Tetragonal LaZnAl2Ge from first principles

LaZnAl2Ge was modelled from LaZnAl2Si (I4mm; itself a constructed crystal) by replacing Si by Ge.

VASP relaxed the cell in r2SCAN, with PBE PAW potentials (Al, Zn, Ge_d, La), a 500 eV cutoff, Gaussian smearing of 0.1 eV. That geometry also served for the hybrid HSE06 (VASP). A copy was also relaxed with the machine-learned potential PET-OMAD-S.

Computing times, on virtual CPUs of a shared Intel Xeon server
Method | k-points | One run
r2SCAN (VASP) | 10×10×10 | not given
r2SCAN (GPAW) | 10×10×10 | 4.2 min on 8 CPUs
r2SCAN+D3(BJ) (VASP) | 10×10×10 | not given
HSE06 (VASP) | 8×8×8 | not given
HSE03 (VASP) | 8×8×8 | not given
PET-OMAD-S | n/a | under 1 s on 1 CPU
One run is the wall time to compute the 5-atom cell from scratch, at fixed geometry with those k-points, plus any analysis of its bands, orbitals and charges, which differs between methods. HSE06 (VASP) takes its exact exchange from every second k-point along each axis. HSE03 (VASP) takes its exact exchange from every second k-point along each axis.

HSE06 tends to make a metal's bands too wide and its moments too large, so a GGA is often nearer to measurement. The density of states is a broadened average over interpolated bands, and can be 20% or more from the value at the Fermi level itself.

Property | r2SCAN | HSE06 | PET-OMAD-S
Formation energy (eV/atom) | −0.505 | n/a | −0.438
Volume per atom (Å³) | 19.89 | n/a | 19.36
Bulk modulus (GPa) | n/a | n/a | 72
Density of states at E_F (states/eV per atom) | 0.49 | 0.41 | n/a

It has no band gap in r2SCAN. It has none in HSE06 or HSE03 either. r2SCAN-L in the program VASP has no result, as it failed a test of convergence.

At 0 K, PET-OMAD-S finds no imaginary vibration in a supercell of 40 atoms.

The crystal is tetragonal (I4mm). Its primitive cell in fractional coordinates:
a, b, c = 4.256, 4.256, 6.26 Å; α, β, γ = 109.87°, 109.87°, 90°
Al 0.7517 0.2517 0.5034
Al 0.2517 0.7517 0.5034
Ge 0.3982 0.3982 0.7964
Zn 0.6272 0.6272 0.2544
La 0.0036 0.0036 0.0072